Relaxed crystal structures

KZnAs (P63/mmc), relaxed in PBEsol:
{"group": "P6_3/mmc", "cell": {"a": 4.191, "c": 10.168}, "sites": [["K", "2a", 0, 0, 0], ["Zn", "2d", "1/3", "2/3", 0.75], ["As", "2c", "1/3", "2/3", 0.25]]}

K4ZnAs2 (R-3m), relaxed in r2SCAN:
{"group": "R-3m", "cell": {"a": 5.736, "c": 26.853}, "sites": [["K", "6c", 0, 0, 0.2085], ["K", "6c", 0, 0, 0.3835], ["Zn", "3a", 0, 0, 0], ["As", "6c", 0, 0, 0.0851]]}

KNaZn2As2 (P-3m1), relaxed in r2SCAN:
{"group": "P-3m1", "cell": {"a": 4.184, "c": 9.436}, "sites": [["K", "1a", 0, 0, 0], ["Na", "1b", 0, 0, 0.5], ["Zn", "2d", "1/3", "2/3", 0.7218], ["As", "2d", "1/3", "2/3", 0.2698]]}

KLiZn2As2 (P-3m1), relaxed in r2SCAN:
{"group": "P-3m1", "cell": {"a": 4.191, "c": 8.282}, "sites": [["K", "1a", 0, 0, 0], ["Li", "1b", 0, 0, 0.5], ["Zn", "2d", "1/3", "2/3", 0.651], ["As", "2d", "1/3", "2/3", 0.2905]]}

KLiZn2As2 (P-6m2), relaxed in r2SCAN:
{"group": "P-6m2", "cell": {"a": 4.136, "c": 9.321}, "sites": [["K", "1a", 0, 0, 0], ["Li", "1b", 0, 0, 0.5], ["Zn", "2h", "1/3", "2/3", 0.2934], ["As", "2i", "2/3", "1/3", 0.275]]}

K2ZnSnAs2 (P3m1), relaxed in r2SCAN:
{"group": "P3m1", "cell": {"a": 4.175, "c": 11.59}, "sites": [["K", "1a", 0, 0, 0], ["K", "1a", 0, 0, 0.4462], ["Zn", "1c", "2/3", "1/3", 0.2218], ["As", "1b", "1/3", "2/3", 0.2188], ["As", "1c", "2/3", "1/3", 0.6438], ["Sn", "1b", "1/3", "2/3", 0.7566]]}

K2Zn2AlAs3 (P3m1), relaxed in r2SCAN:
{"group": "P3m1", "cell": {"a": 4.158, "c": 13.234}, "sites": [["K", "1a", 0, 0, 0], ["K", "1a", 0, 0, 0.3909], ["Zn", "1c", "2/3", "1/3", 0.1963], ["As", "1b", "1/3", "2/3", 0.1963], ["As", "1c", "2/3", "1/3", 0.5713], ["Al", "1b", "1/3", "2/3", 0.6364], ["Zn", "1c", "2/3", "1/3", 0.7828], ["As", "1b", "1/3", "2/3", 0.8242]]}

K3Zn2GeAs3 (P3m1), relaxed in r2SCAN:
{"group": "P3m1", "cell": {"a": 4.144, "c": 16.222}, "sites": [["K", "1a", 0, 0, 0], ["K", "1a", 0, 0, 0.3179], ["K", "1a", 0, 0, 0.6365], ["Zn", "1b", "1/3", "2/3", 0.1582], ["As", "1c", "2/3", "1/3", 0.1579], ["Zn", "1c", "2/3", "1/3", 0.477], ["As", "1b", "1/3", "2/3", 0.476], ["As", "1c", "2/3", "1/3", 0.7809], ["Ge", "1b", "1/3", "2/3", 0.8511]]}

KZnAlAs2 (P3m1), relaxed in r2SCAN:
{"group": "P3m1", "cell": {"a": 4.113, "c": 16.709}, "sites": [["K", "1a", 0, 0, 0], ["K", "1a", 0, 0, 0.3096], ["Zn", "1c", "2/3", "1/3", 0.1557], ["As", "1b", "1/3", "2/3", 0.1574], ["As", "1c", "2/3", "1/3", 0.4563], ["Al", "1b", "1/3", "2/3", 0.5064], ["As", "1b", "1/3", "2/3", 0.6566], ["Zn", "1c", "2/3", "1/3", 0.6309], ["Al", "1b", "1/3", "2/3", 0.8084], ["As", "1c", "2/3", "1/3", 0.856]]}

K2Zn2AlAs3 (P63mc), relaxed in r2SCAN:
{"group": "P6_3mc", "cell": {"a": 4.161, "c": 26.385}, "sites": [["K", "2a", 0, 0, 0], ["K", "2a", 0, 0, 0.1951], ["Zn", "2b", "1/3", "2/3", 0.5977], ["As", "2b", "1/3", "2/3", 0.0978], ["As", "2b", "1/3", "2/3", 0.7857], ["Al", "2b", "1/3", "2/3", 0.3182], ["Zn", "2b", "1/3", "2/3", 0.8917], ["As", "2b", "1/3", "2/3", 0.4124]]}

K2Zn2AlAs3 (Pm), relaxed in r2SCAN:
{"group": "Pm", "cell": {"a": 7.206, "b": 4.152, "c": 13.216, "beta": 89.97}, "sites": [["K", "1a", 0, 0, 0], ["K", "1b", 0.494, 0.5, 0.0001], ["K", "1a", -0.0067, 0, 0.3919], ["K", "1b", 0.4998, 0.5, 0.3914], ["Zn", "1a", 0.6636, 0, 0.196], ["Zn", "1b", 0.1634, 0.5, 0.1971], ["As", "1a", 0.3304, 0, 0.196], ["As", "1b", 0.8303, 0.5, 0.1968], ["As", "1a", 0.6596, 0, 0.5723], ["As", "1b", 0.166, 0.5, 0.5655], ["Al", "1a", 0.3274, 0, 0.6267], ["Zn", "1b", 0.8332, 0.5, 0.6216], ["Al", "1a", 0.6662, 0, 0.7635], ["Zn", "1b", 0.1605, 0.5, 0.7688], ["As", "1a", 0.3341, 0, 0.818], ["As", "1b", 0.8276, 0.5, 0.8247]]}
